Relaxed point defects in Nb2MoO8 (P1)

Each is one defect in a periodic cell, named by the atoms that it adds and removes. Nearby atoms may have rearranged, and its site needn't be the most stable one. Unless it was free, the lattice is the bulk crystal's, which may come from another functional.

Rh in place of one Nb atom (Mo8Nb15O64Rh, charge -4), loosely relaxed in r2SCAN:
88
Lattice="-7.735 -7.9595 -0.0008 -5.7825 0.0734 10.0893 -11.5527 3.9882 -0.0012" pbc="T T T"
O -11.575 -5.794 0.031
O -7.729 -5.776 0.036
Nb -15.415 -3.98 0.041
Nb -7.734 -3.981 0.005
Nb -3.869 -3.973 0.001
O -15.387 -1.787 0.008
O -11.562 -1.812 0.033
Nb -11.548 -0.005 0.013
Nb -7.663 -0.013 0.009
O -7.725 2.17 0.022
Nb -19.254 -3.986 0.057
O -11.535 2.158 0.056
O -5.792 -3.727 0.436
O -5.747 0.229 0.428
O -9.622 0.251 0.449
O -17.326 -3.651 0.525
O -13.491 -3.75 0.495
O -9.661 -3.727 0.464
O -13.475 0.233 0.479
O -1.883 0.283 0.472
O -11.568 -3.69 2.148
O -7.758 -3.665 2.134
O -3.803 0.232 2.139
O -15.391 0.287 2.13
O -7.676 0.262 2.143
O -15.371 -3.666 2.196
O -19.305 -3.643 2.212
O -11.542 0.299 2.17
Rh -17.343 -3.542 2.538
O -13.461 -5.711 2.633
Nb -9.682 -3.414 2.628
O -5.775 -1.736 2.597
O -17.355 -1.573 2.596
O -9.664 -1.607 2.596
Nb -13.476 0.533 2.648
Nb -9.594 0.603 2.622
O -13.467 2.337 2.62
O -9.604 2.416 2.578
Nb -9.617 -7.392 2.672
O -9.684 -5.577 2.671
Nb -5.799 -3.66 2.659
Nb -13.514 -3.489 2.669
O -13.442 -1.67 2.664
Nb -5.722 0.401 2.674
O -21.184 -3.654 4.532
O -9.677 -3.597 4.547
O -17.313 -3.48 4.49
O -13.404 0.323 4.528
O -5.635 0.255 4.534
O -9.469 0.357 4.463
O -13.532 -3.694 4.57
O -17.307 0.371 4.595
Mo -17.15 -3.273 6.231
O -17.198 -5.539 6.311
O -11.367 0.496 6.35
O -11.465 -7.514 6.408
O -13.376 -5.579 6.394
O -9.576 -5.535 6.364
O -19.272 -3.49 6.366
O -15.386 -3.478 6.391
O -11.541 -3.491 6.381
O -7.647 -3.487 6.372
Mo -21.059 -3.265 6.394
Mo -13.276 -3.296 6.38
Mo -9.364 -3.284 6.369
O -13.386 -1.579 6.366
O -9.519 -1.571 6.378
O -5.621 -1.624 6.445
O -17.258 -1.544 6.386
O -15.265 0.465 6.42
O -7.53 0.468 6.385
Mo -16.999 0.654 6.392
Mo -13.147 0.686 6.379
Mo -9.373 0.715 6.357
Mo -5.599 0.671 6.407
O -13.314 2.383 6.391
O -17.387 -3.671 8.18
O -13.528 -3.669 8.2
O -9.664 -3.664 8.179
O -17.358 0.304 8.216
O -13.328 0.301 8.219
O -9.474 0.342 8.238
O -21.164 -3.633 8.26
O -5.642 0.31 8.296
Nb -17.366 -3.916 10.015
O -9.581 -1.76 10.062
O -13.516 -1.745 10.08
Nb -9.588 0.057 10.082

Rh in place of one Nb atom (Mo8Nb15O64Rh, charge -1, atomic moments summing to 0.9 μB), loosely relaxed in r2SCAN:
88
Lattice="-7.735 -7.9595 -0.0008 -5.7825 0.0734 10.0893 -11.5527 3.9882 -0.0012" pbc="T T T"
O -11.596 -5.797 0.017
O -7.774 -5.796 0.01
Nb -15.427 -3.979 0.022
O -11.601 -1.808 0.041
O -7.76 -1.808 0.012
Nb -11.591 -0.006 0.001
Nb -7.727 -0.008 0.002
Nb -3.872 0.008 0.001
O -11.572 2.174 0.03
O -7.741 2.175 -0.001
Nb -11.576 3.979 0.039
O -13.514 -3.753 0.484
O -17.373 -3.681 0.503
O -9.668 -3.725 0.475
O -5.811 -3.72 0.452
O -5.797 0.22 0.496
O -1.939 0.24 0.511
O -13.511 0.251 0.499
O -9.655 0.255 0.486
O -15.439 0.251 2.147
O -19.323 -3.702 2.205
O -15.408 -3.707 2.17
O -11.587 -3.686 2.154
O -7.752 -3.726 2.152
O -11.576 0.33 2.174
O -7.724 0.296 2.158
O -3.867 0.257 2.16
Rh -17.353 -3.539 2.514
O -17.367 -1.677 2.529
Nb -9.691 -3.415 2.635
O -5.822 -1.727 2.638
O -9.664 -1.606 2.627
Nb -9.646 0.593 2.645
O -9.633 2.407 2.595
Nb -9.654 -7.411 2.688
O -13.504 -5.676 2.658
O -9.701 -5.61 2.67
Nb -5.821 -3.555 2.661
Nb -13.516 -3.453 2.667
O -13.49 -1.646 2.661
Nb -13.519 0.534 2.661
Nb -5.779 0.481 2.682
O -13.548 2.332 2.651
O -9.633 -3.626 4.54
O -17.225 -3.494 4.485
O -9.582 0.373 4.537
O -21.196 -3.665 4.577
O -13.462 -3.689 4.552
O -17.301 0.311 4.574
O -13.479 0.327 4.564
O -5.733 0.268 4.58
Mo -16.996 -3.293 6.225
O -17.155 -5.558 6.326
O -19.127 -3.534 6.348
O -11.431 -7.54 6.407
O -13.297 -5.619 6.383
O -9.439 -5.583 6.371
O -15.264 -3.534 6.381
O -11.451 -3.548 6.37
O -7.599 -3.52 6.361
Mo -20.842 -3.301 6.391
Mo -13.175 -3.314 6.374
Mo -9.311 -3.291 6.358
O -17.142 -1.579 6.393
O -13.294 -1.605 6.368
O -9.453 -1.581 6.363
O -5.588 -1.634 6.404
O -15.268 0.443 6.409
O -11.412 0.446 6.352
O -7.565 0.451 6.391
Mo -16.987 0.64 6.384
Mo -5.412 0.636 6.404
Mo -13.128 0.669 6.378
Mo -9.277 0.693 6.372
O -13.269 2.375 6.391
O -21.15 -3.651 8.205
O -17.31 -3.676 8.168
O -13.451 -3.678 8.196
O -9.621 -3.656 8.178
O -17.352 0.306 8.209
O -13.424 0.307 8.197
O -9.609 0.349 8.187
O -5.733 0.296 8.224
Nb -17.367 -3.91 10.002
Nb -13.526 -3.922 10.08
Nb -9.676 -3.909 10.068
O -21.215 -1.722 10.077
O -9.641 -1.725 10.075

Rh in place of one Nb atom (Mo8Nb15O64Rh, charge +1, atomic moments summing to 2.7 μB), loosely relaxed in r2SCAN:
88
Lattice="-7.735 -7.9595 -0.0008 -5.7825 0.0734 10.0893 -11.5527 3.9882 -0.0012" pbc="T T T"
O -11.608 -5.822 0.004
O -15.423 -1.822 0.016
O -7.759 -1.843 0.013
Nb -11.579 -0.055 0.007
Rh -7.745 -7.791 0.092
O -7.741 -5.83 0.052
O -11.571 2.369 0.084
O -13.522 -3.76 0.474
O -9.661 -3.773 0.481
O -5.812 -3.757 0.486
O -17.379 -3.689 0.464
O -5.798 0.209 0.483
O -13.491 0.265 0.473
O -9.654 0.265 0.479
O -1.931 0.283 0.452
O -19.302 -3.681 2.083
O -15.454 -3.689 2.14
O -11.591 -3.69 2.137
O -15.432 0.298 2.148
O -11.575 0.31 2.139
O -3.865 0.284 2.139
O -7.735 -3.681 2.156
O -7.72 0.294 2.153
Nb -9.706 -7.42 2.643
O -13.53 -5.624 2.617
O -9.679 -5.619 2.644
Nb -13.511 -3.441 2.644
O -17.381 -1.627 2.639
O -13.511 -1.638 2.614
O -9.682 -1.63 2.613
O -5.807 -1.637 2.643
O -13.49 2.352 2.604
O -9.674 2.355 2.628
Nb -17.346 -3.429 2.657
Nb -9.66 -3.434 2.657
Nb -5.806 -3.442 2.669
Nb -13.512 0.549 2.655
Nb -9.641 0.55 2.654
Nb -5.799 0.534 2.684
O -21.19 -3.675 4.536
O -13.465 -3.668 4.541
O -9.61 -3.647 4.548
O -13.473 0.326 4.546
O -9.545 0.321 4.549
O -17.336 -3.631 4.551
O -17.295 0.343 4.566
O -5.727 0.357 4.579
O -9.454 -5.601 6.348
O -11.408 0.435 6.335
O -11.459 -7.535 6.423
Mo -13.177 -7.302 6.432
O -17.138 -5.596 6.363
O -13.314 -5.597 6.403
O -11.434 -3.551 6.367
O -19.141 -3.536 6.362
O -15.29 -3.532 6.368
O -7.569 -3.55 6.387
Mo -20.853 -3.314 6.353
Mo -17.001 -3.293 6.382
Mo -13.144 -3.325 6.361
Mo -9.284 -3.32 6.375
O -17.141 -1.586 6.419
O -13.292 -1.622 6.372
O -9.43 -1.616 6.379
O -5.587 -1.586 6.385
O -15.277 0.464 6.399
Mo -16.987 0.696 6.389
Mo -13.122 0.662 6.367
Mo -9.269 0.662 6.374
O -13.267 2.364 6.378
O -7.547 0.417 6.452
O -21.168 -3.675 8.178
O -17.326 -3.694 8.185
O -13.465 -3.702 8.199
O -9.623 -3.699 8.184
O -13.424 0.284 8.188
O -9.648 0.298 8.18
O -17.307 0.417 8.238
O -5.699 0.329 8.3
Nb -17.379 -3.958 10.075
Nb -21.233 -3.935 10.051
Nb -13.52 -3.91 10.075
O -17.364 -1.754 10.062
O -9.649 -1.762 10.085
Nb -21.219 0.049 10.073
Nb -13.501 0.045 10.073
Nb -9.665 0.035 10.058
O -13.519 2.222 10.082

Rh in place of one Nb atom (Mo16Nb31O128Rh, atomic moments summing to 1.8 μB), loosely relaxed in r2SCAN:
176
Lattice="-5.8075 -7.8903 10.0893 -5.7576 8.0372 10.0894 -15.4202 0.0085 -0.0016" pbc="T T T"
O -13.504 0.232 0.524
O -9.637 0.247 0.48
O -5.791 0.245 0.479
O -1.943 0.243 0.489
O -7.711 0.299 2.139
O -3.868 0.295 2.149
O -15.455 0.259 2.178
O -11.538 0.259 2.168
Rh -13.487 0.403 2.495
O -13.502 -1.564 2.598
O -9.62 -1.642 2.621
O -5.809 -1.645 2.626
O -1.993 -1.646 2.632
Nb -9.644 0.544 2.677
Nb -5.789 0.54 2.66
Nb -1.928 0.538 2.679
O -13.368 0.405 4.479
O -17.33 0.317 4.562
O -9.57 0.32 4.552
O -5.742 0.319 4.554
Mo -13.117 0.672 6.225
O -13.286 -1.599 6.331
O -15.267 0.439 6.342
O -13.268 2.384 6.345
O -15.25 4.416 6.347
O -11.392 4.407 6.345
Mo -13.107 4.62 6.344
O -7.562 -3.555 6.372
O -3.709 -3.551 6.371
O -15.273 -3.547 6.355
O -11.423 -3.537 6.354
Mo -16.988 -3.314 6.366
Mo -13.135 -3.301 6.361
Mo -9.276 -3.316 6.369
Mo -5.425 -3.32 6.369
O -17.135 -1.609 6.374
O -9.422 -1.613 6.373
O -5.574 -1.615 6.375
O -11.387 0.445 6.367
O -7.566 0.434 6.379
O -3.712 0.436 6.385
Mo -16.977 0.673 6.377
Mo -9.285 0.677 6.386
Mo -5.426 0.667 6.378
O -17.125 2.379 6.373
O -9.414 2.384 6.377
O -5.571 2.373 6.376
O -7.538 4.423 6.374
O -3.685 4.414 6.374
Mo -5.398 4.649 6.372
Mo -16.963 4.654 6.369
Mo -9.251 4.652 6.371
O -13.43 0.304 8.143
O -17.307 -3.673 8.186
O -13.455 -3.656 8.171
O -9.61 -3.675 8.184
O -5.746 -3.678 8.192
O -17.294 0.308 8.19
O -9.574 0.309 8.204
O -5.747 0.304 8.198
O -17.278 4.294 8.184
O -13.422 4.306 8.167
O -9.588 4.297 8.185
O -5.724 4.289 8.188
Nb -13.496 0.067 9.99
O -21.216 -5.721 10.112
O -17.41 -5.724 10.103
O -13.532 -5.709 10.07
O -9.668 -5.722 10.094
Nb -17.368 -3.921 10.073
Nb -13.514 -3.904 10.068
Nb -9.661 -3.921 10.075
Nb -5.806 -3.928 10.077
O -21.206 -1.738 10.12
O -17.393 -1.742 10.11
O -13.522 -1.741 10.081
O -9.649 -1.748 10.101
Nb -17.35 0.061 10.079
Nb -9.65 0.054 10.087
Nb -5.793 0.057 10.085
O -17.373 2.25 10.096
O -13.508 2.248 10.083
O -9.638 2.241 10.097
O -21.202 2.253 10.105
Nb -17.343 4.049 10.073
Nb -13.489 4.046 10.061
Nb -9.637 4.039 10.075
Nb -5.782 4.045 10.076
O -17.348 6.23 10.082
O -13.49 6.231 10.087
O -9.633 6.224 10.096
O -5.786 6.223 10.09
Nb -17.295 8.031 10.091
Nb -9.632 8.024 10.076
Nb -5.805 8.024 10.094
O -19.295 -3.673 10.587
O -15.447 -3.674 10.571
O -11.585 -3.671 10.573
O -7.724 -3.68 10.578
O -19.282 0.329 10.581
O -15.427 0.312 10.555
O -11.573 0.31 10.563
O -7.712 0.308 10.589
O -19.271 4.319 10.572
O -15.415 4.298 10.566
O -11.562 4.293 10.567
O -7.705 4.291 10.578
O -13.515 -3.609 12.235
O -9.656 -3.613 12.242
O -17.356 0.388 12.237
O -13.501 0.361 12.229
O -9.646 0.362 12.249
O -13.485 4.339 12.228
O -9.637 4.334 12.238
O -21.192 4.392 12.242
O -17.345 4.385 12.236
O -21.208 -3.645 12.258
O -17.38 -3.647 12.25
O -21.2 0.39 12.25
O -19.305 -5.72 12.582
O -15.446 -5.54 12.725
O -11.602 -5.546 12.723
O -7.752 -5.546 12.738
Nb -15.441 -3.374 12.743
Nb -11.587 -3.372 12.744
Nb -7.732 -3.379 12.747
Nb -19.295 -3.312 12.727
O -15.476 -1.571 12.707
O -11.587 -1.57 12.723
O -7.705 -1.575 12.715
O -19.291 -1.535 12.732
Nb -15.41 0.613 12.728
Nb -11.588 0.609 12.738
Nb -19.277 0.677 12.728
O -15.436 2.417 12.707
O -11.582 2.412 12.716
O -7.711 2.413 12.723
O -19.279 2.481 12.71
Nb -19.269 4.637 12.729
Nb -15.406 4.595 12.741
Nb -11.563 4.59 12.741
Nb -7.714 4.593 12.742
Nb -7.72 0.61 12.75
O -19.234 -3.655 14.59
O -23.109 -3.577 14.639
O -15.372 -3.581 14.636
O -11.53 -3.587 14.64
O -23.085 0.396 14.641
O -19.235 0.425 14.614
O -15.351 0.396 14.628
O -11.522 0.398 14.639
O -23.076 4.381 14.636
O -19.218 4.42 14.609
O -15.354 4.376 14.634
O -11.505 4.376 14.637
O -19.072 -1.562 16.396
O -17.192 0.5 16.437
Mo -18.904 0.742 16.446
O -19.045 2.449 16.443
O -22.918 -1.53 16.465
O -15.213 -1.533 16.459
O -11.353 -1.535 16.465
O -21.045 0.509 16.457
O -13.332 0.507 16.474
O -9.478 0.504 16.459
Mo -22.76 0.743 16.466
Mo -15.047 0.737 16.455
Mo -11.193 0.738 16.463
O -22.906 2.449 16.458
O -15.202 2.442 16.455
O -11.339 2.444 16.462
O -23.087 0.398 18.284
O -19.216 0.373 18.259
O -15.383 0.384 18.274
O -11.495 0.391 18.292
Nb -19.274 0.141 20.159

Y in place of one Nb atom (Mo8Nb15O64Y, charge -2), loosely relaxed in r2SCAN:
88
Lattice="-7.735 -7.9595 -0.0008 -5.7825 0.0734 10.0893 -11.5527 3.9882 -0.0012" pbc="T T T"
Nb -0.075 -0.027 0.011
O -7.846 -5.782 0.137
O -11.666 -1.833 0.121
O -4.024 -1.839 0.068
O -17.429 -3.682 0.372
O -9.713 -3.72 0.394
O -2.053 0.174 0.44
O -13.536 -3.824 0.47
O -5.819 -3.822 0.539
O -9.701 0.204 0.455
O -13.567 0.261 0.481
O -5.859 0.273 0.518
O -15.394 -3.599 2.04
O -7.804 -3.516 2.04
O -19.484 -3.793 2.103
O -11.623 -3.809 2.13
O -15.47 0.159 2.14
O -7.789 0.268 2.122
O -3.955 0.304 2.122
O -11.644 0.355 2.152
O -9.707 -5.638 2.548
Nb -9.762 -7.441 2.644
Nb -9.697 -3.449 2.588
O -13.455 -1.694 2.608
O -5.97 -1.623 2.646
Nb -9.693 0.549 2.639
O -9.729 2.33 2.562
Nb -13.546 -3.515 2.655
Nb -5.816 -3.531 2.668
Y -17.443 -3.368 2.735
O -9.854 -1.648 2.714
Nb -5.844 0.414 2.733
Nb -13.56 0.478 2.685
O -13.675 2.284 2.708
O -13.647 -5.691 2.795
O -17.787 -1.298 3.179
O -9.457 -3.764 4.463
O -9.488 0.47 4.54
O -21.288 -3.581 4.555
O -13.593 -3.55 4.6
O -13.513 0.227 4.585
O -5.627 0.173 4.631
O -16.944 0.738 4.62
O -16.839 -3.868 4.752
O -19.065 -3.649 6.146
O -11.354 -3.766 6.192
O -9.603 -1.645 6.183
O -17.197 -1.532 6.159
O -11.351 0.675 6.24
O -13.499 -5.584 6.257
Mo -20.746 -3.305 6.349
Mo -9.225 -3.316 6.272
O -7.492 -3.306 6.289
O -13.399 2.396 6.288
Mo -13.14 -7.258 6.427
O -9.194 -5.571 6.405
Mo -13.03 -3.328 6.369
Mo -16.851 -3.209 6.388
O -7.519 0.152 6.38
Mo -9.188 0.627 6.391
Mo -16.842 0.714 6.421
Mo -13.08 0.709 6.363
O -11.413 -7.27 6.52
O -12.937 -1.615 6.464
O -16.818 -5.647 6.624
O -15.163 0.277 6.603
O -16.829 2.411 6.725
O -15.144 -3.215 6.756
O -9.561 -3.576 8.127
O -9.676 0.119 8.14
O -13.577 -7.456 8.237
O -13.144 -3.813 8.199
O -20.966 -3.709 8.15
O -17.491 -3.547 8.168
O -17.401 0.142 8.185
O -13.2 0.416 8.202
O -17.412 -5.756 9.93
O -21.255 -1.721 9.945
O -13.574 -1.722 9.93
Nb -17.434 -3.938 10.01
Nb -9.687 -3.899 10.007
Nb -9.741 0.048 10.049
O -17.398 2.234 9.962
Nb -21.286 -3.9 10.071
Nb -13.539 -3.918 10.065
Nb -17.421 0.037 10.06
Nb -13.536 0.08 10.068
O -13.642 2.256 10.072

Y in place of one Nb atom (Mo8Nb15O64Y), loosely relaxed in r2SCAN:
88
Lattice="-7.735 -7.9595 -0.0008 -5.7825 0.0734 10.0893 -11.5527 3.9882 -0.0012" pbc="T T T"
O -11.684 -5.791 0.037
O -15.553 -1.829 0.029
Nb -11.628 0.002 0.029
O -7.782 -1.825 0.077
O -11.668 2.179 0.123
O -17.382 -3.83 0.332
O -13.486 -3.682 0.409
O -2.048 0.238 0.381
O -9.658 -3.813 0.475
O -13.576 0.18 0.524
O -5.841 0.2 0.486
O -9.683 0.28 0.51
O -5.847 -3.803 0.576
O -15.344 -3.786 2.012
O -19.479 -3.656 2.036
O -11.594 -3.654 2.092
O -3.931 0.152 2.068
O -7.739 -3.901 2.233
O -15.519 0.19 2.206
O -11.624 0.184 2.194
O -7.746 0.348 2.154
O -9.614 -1.742 2.502
Nb -9.759 -7.496 2.605
O -13.461 -5.658 2.59
Nb -13.52 -3.477 2.614
O -13.585 2.278 2.57
O -9.871 -5.674 2.699
Y -17.404 -3.738 2.656
Nb -9.67 -3.558 2.674
O -13.571 -1.665 2.666
O -5.952 -1.739 2.707
Nb -9.676 0.352 2.704
Nb -13.569 0.474 2.693
Nb -5.796 0.509 2.65
Nb -5.856 -3.521 2.787
O -9.83 2.133 3.066
O -17.831 -1.808 3.63
O -16.83 -2.538 4.439
O -21.224 -3.783 4.517
O -13.43 -3.705 4.525
O -5.614 0.357 4.543
O -9.618 -3.539 4.572
O -9.479 -0.036 4.568
O -13.562 0.376 4.592
O -17.073 0.414 4.679
O -17.253 -5.559 5.959
O -18.959 -3.393 5.981
O -9.43 -5.611 6.199
O -11.376 0.3 6.244
O -15.341 -3.613 6.285
O -7.519 -3.622 6.339
Mo -20.722 -3.307 6.256
Mo -13.146 -3.3 6.333
O -13.418 -1.604 6.308
O -7.519 0.641 6.321
Mo -9.24 0.735 6.267
Mo -13.057 -7.265 6.385
O -13.157 -5.55 6.388
O -11.424 -3.397 6.39
Mo -9.223 -3.321 6.415
Mo -16.986 -3.092 6.425
O -5.678 -1.485 6.37
Mo -13.057 0.659 6.388
O -13.033 2.376 6.422
O -11.348 -7.546 6.456
Mo -16.939 0.818 6.486
O -9.269 -1.629 6.59
O -15.219 0.724 6.607
O -16.944 -1.437 6.824
O -17.377 -3.793 8.095
O -20.842 -3.571 8.09
O -9.625 0.522 8.103
O -9.594 -3.845 8.175
O -13.503 -3.634 8.17
O -13.294 0.22 8.194
O -5.765 0.313 8.156
O -17.416 0.565 8.284
O -9.758 -1.761 9.909
O -17.331 -1.722 9.927
O -13.526 -5.73 10.047
Nb -21.218 -3.911 10.001
Nb -17.381 -3.925 10.039
Nb -9.716 0.058 9.962
O -13.49 2.242 9.955
Nb -13.532 -3.927 10.051
Nb -9.723 -3.941 10.085
Nb -13.538 0.055 10.083
Nb -5.851 0.058 10.056

Y in place of one Nb atom (Mo8Nb15O64Y, charge +2), loosely relaxed in r2SCAN:
88
Lattice="-7.735 -7.9595 -0.0008 -5.7825 0.0734 10.0893 -11.5527 3.9882 -0.0012" pbc="T T T"
Nb -7.796 -0.041 0.019
O -11.663 -5.732 0.181
O -7.788 -1.83 0.171
O -15.835 -1.844 0.305
O -11.482 2.243 0.253
O -13.43 -3.602 0.432
O -17.346 -3.547 0.359
O -2.078 0.171 0.405
O -9.633 -3.777 0.496
O -13.566 0.19 0.477
O -9.699 0.232 0.526
O -5.859 0.223 0.491
O -5.839 -3.69 0.594
O -17.089 -2.17 0.868
O -19.433 -3.491 2.038
O -15.333 -3.83 2.087
O -3.935 0.154 2.144
O -7.696 -3.985 2.239
O -11.569 -3.548 2.16
O -11.624 0.089 2.163
O -15.505 0.368 2.211
O -7.759 0.389 2.167
O -13.409 -5.6 2.503
O -9.489 -1.778 2.534
O -13.463 2.293 2.521
Nb -9.737 -7.513 2.689
O -9.905 -5.684 2.731
Nb -9.654 -3.592 2.728
Nb -13.503 -3.456 2.705
Nb -5.866 -3.363 2.748
Nb -9.692 0.274 2.719
Nb -13.523 0.485 2.712
Nb -5.81 0.584 2.688
Y -17.399 -3.833 2.787
O -13.663 -1.643 2.753
O -6.023 -1.61 2.884
O -9.874 2.069 3.012
O -21.097 -3.812 4.55
O -13.434 -3.795 4.58
O -9.562 -3.542 4.61
O -9.566 -0.06 4.613
O -17.264 0.048 4.557
O -13.461 0.459 4.591
O -5.696 0.543 4.577
O -17.159 -2.966 4.682
O -17.225 -5.571 5.992
O -5.726 -1.63 6.1
O -9.551 -5.616 6.223
O -13.342 -1.598 6.244
Mo -9.268 0.718 6.278
O -11.404 -7.651 6.427
Mo -13.098 -7.297 6.426
O -7.543 -3.735 6.42
O -19.065 -3.374 6.364
O -11.387 -3.438 6.39
Mo -20.792 -3.301 6.355
Mo -13.112 -3.286 6.367
Mo -16.891 -3.155 6.43
O -11.406 0.367 6.369
O -15.272 0.62 6.397
O -7.555 0.578 6.369
Mo -16.994 0.696 6.359
Mo -13.1 0.684 6.436
O -15.211 -3.616 6.484
Mo -9.241 -3.377 6.465
O -13.133 2.392 6.549
O -13.139 -5.599 6.612
O -9.262 -1.691 6.677
O -16.899 -1.503 6.878
O -17.319 -3.921 8.185
O -21.029 -3.491 8.217
O -13.332 -3.487 8.246
O -5.799 0.063 8.16
O -13.461 0.184 8.209
O -9.651 0.549 8.155
O -17.321 0.667 8.242
O -9.608 -3.944 8.26
O -13.638 -5.732 9.868
O -17.32 -1.681 9.87
O -9.758 -1.678 9.915
Nb -17.293 -3.744 10.025
Nb -9.774 0.411 10.01
O -13.573 2.255 10.002
Nb -21.042 -3.937 10.062
Nb -13.504 -3.927 10.059
Nb -9.709 -3.495 10.085
Nb -5.989 0.101 10.059
Nb -17.395 0.157 10.056

Y in place of one Nb atom (Mo8Nb15O64Y, charge +4), loosely relaxed in r2SCAN:
88
Lattice="-7.735 -7.9595 -0.0008 -5.7825 0.0734 10.0893 -11.5527 3.9882 -0.0012" pbc="T T T"
Nb -3.912 -4.009 0.014
Nb -7.733 -0.036 0.017
O -11.595 -1.86 0.091
O -17.417 -3.937 0.197
O -7.752 -1.875 0.167
O -7.548 -5.79 0.291
O -15.779 -1.848 0.318
O -2.024 0.214 0.426
O -9.702 -3.893 0.528
O -13.604 -3.701 0.537
O -13.57 0.1 0.519
O -9.692 0.195 0.485
O -5.832 0.226 0.526
O -5.863 -3.773 0.685
Y -17.559 -2.494 1.902
O -19.361 -3.819 2.048
O -11.656 -3.763 2.144
O -3.902 0.327 2.101
O -15.462 0.281 2.225
O -11.569 0.281 2.191
O -7.806 0.416 2.16
O -7.787 -3.751 2.303
O -15.605 -3.613 2.333
O -13.627 2.22 2.544
O -9.582 -1.883 2.596
O -13.64 -1.674 2.636
Nb -9.636 -0.101 2.632
Nb -1.909 0.141 2.604
O -9.689 -5.78 2.686
O -13.736 -5.548 2.654
Nb -13.52 -3.529 2.718
Nb -5.706 -3.204 2.746
O -6.069 -1.459 2.727
Nb -13.469 0.326 2.736
Nb -5.774 0.591 2.665
Nb -9.837 -3.965 2.773
O -7.048 -4.784 3.049
O -16.511 -4.351 3.289
O -17.05 -3.296 4.12
O -21.238 -3.798 4.511
O -9.616 0.336 4.455
O -5.552 0.367 4.539
O -9.748 -3.667 4.611
O -13.263 -3.633 4.564
O -13.449 0.304 4.594
O -16.923 0.497 4.58
O -19.02 -3.555 6.063
O -9.353 -5.638 6.239
O -17.163 -5.54 6.183
O -15.242 -3.62 6.247
O -7.499 -3.566 6.237
O -17.047 -1.633 6.203
O -7.536 0.506 6.215
O -13.184 -5.552 6.34
Mo -20.742 -3.344 6.251
Mo -16.937 -3.328 6.284
O -11.354 0.36 6.34
Mo -9.236 0.714 6.297
Mo -13.064 -7.257 6.377
Mo -13.081 -3.333 6.421
Mo -9.2 -3.347 6.41
O -9.333 -1.65 6.427
O -13.3 -1.641 6.426
Mo -13.051 0.638 6.44
Mo -16.882 0.713 6.435
O -13.155 2.34 6.446
O -11.363 -7.52 6.507
O -5.529 -1.583 6.518
O -11.377 -3.497 6.553
O -15.178 0.494 6.578
O -20.883 -3.61 8.127
O -17.268 -3.61 8.098
O -9.521 0.371 8.124
O -9.458 -3.859 8.23
O -13.554 -3.777 8.218
O -17.364 0.134 8.163
O -13.295 0.199 8.245
O -5.895 0.438 8.152
Nb -21.242 -3.964 9.924
O -17.531 -5.699 10.023
Nb -17.447 -3.902 10.003
Nb -17.407 0.02 10.042
Nb -5.888 -0.046 9.973
Nb -9.711 0.05 10.003
O -17.528 2.151 9.958
O -13.486 2.206 10.018
Nb -13.59 -3.892 10.068
O -9.788 -1.781 10.055

Y in place of one Nb atom (Mo8Nb15O64Y, charge -1, atomic moments summing to 0.8 μB), loosely relaxed in r2SCAN:
88
Lattice="-7.735 -7.9595 -0.0008 -5.7825 0.0734 10.0893 -11.5527 3.9882 -0.0012" pbc="T T T"
Nb -15.462 -3.98 0.013
Nb -3.922 -3.982 0.015
O -15.462 -1.799 0.022
O -7.816 -1.788 -0.002
O -3.979 -1.82 0.025
Nb -3.92 -0.01 0.032
O -13.538 -3.762 0.523
O -5.854 -3.767 0.497
O -9.708 -3.717 0.499
O -13.55 0.22 0.534
O -5.869 0.247 0.492
O -9.721 0.287 0.48
O -17.308 -3.762 0.567
O -2.106 0.251 0.621
O -11.606 -3.668 2.149
O -7.788 -3.707 2.141
O -11.611 0.33 2.074
O -15.443 -3.688 2.206
O -15.473 0.318 2.193
O -7.804 0.305 2.151
O -3.959 0.283 2.227
O -19.346 -3.65 2.273
O -17.405 -1.631 2.643
O -13.564 -1.616 2.642
O -9.741 -1.635 2.63
O -5.911 -1.649 2.599
O -9.733 2.339 2.642
Nb -9.72 -7.412 2.7
O -13.59 -5.604 2.696
O -9.782 -5.599 2.706
Nb -17.407 -3.435 2.656
Nb -13.534 -3.429 2.663
Nb -9.687 -3.446 2.684
Nb -5.856 -3.447 2.668
Nb -13.525 0.543 2.665
Nb -9.699 0.535 2.697
Nb -5.86 0.547 2.678
O -13.56 2.349 2.65
O -13.369 -3.599 4.548
O -5.784 0.237 4.526
O -17.386 0.315 4.547
O -13.22 0.336 4.534
O -21.072 -3.669 4.58
O -17.28 -3.688 4.558
O -9.475 -3.605 4.583
O -9.658 0.315 4.578
O -15.16 0.454 6.14
O -11.344 -7.539 6.266
Mo -13.059 -7.254 6.313
O -13.157 -5.532 6.279
O -15.213 -3.6 6.341
O -17.031 -1.627 6.338
Mo -16.872 0.641 6.344
O -7.534 0.563 6.287
O -17.21 -5.578 6.389
O -9.415 -5.558 6.381
O -19.083 -3.473 6.422
O -11.34 -3.449 6.38
Mo -20.803 -3.28 6.397
Mo -16.922 -3.34 6.358
Mo -13.063 -3.3 6.371
Mo -9.177 -3.309 6.419
O -5.493 -1.653 6.351
O -13.28 -1.598 6.382
O -9.272 -1.597 6.413
Mo -13.063 0.66 6.387
Mo -9.242 0.682 6.405
O -13.144 2.369 6.399
O -7.472 -3.583 6.52
O -11.363 0.354 6.513
O -5.687 0.307 7.985
O -17.215 -3.691 8.184
O -13.417 -3.655 8.178
O -9.587 -3.667 8.219
O -21.17 -3.644 8.198
O -16.924 0.236 8.159
O -13.545 0.318 8.173
O -9.452 0.319 8.227
O -18.057 1.932 9.57
O -13.636 -5.683 10.041
O -17.57 -1.769 9.983
Nb -17.379 0.029 10.042
O -17.489 -5.717 10.085
Nb -17.4 -3.915 10.071
Nb -13.561 -3.895 10.067
Nb -13.556 0.091 10.07
Y -5.867 0.059 10.068
O -13.537 2.242 10.074
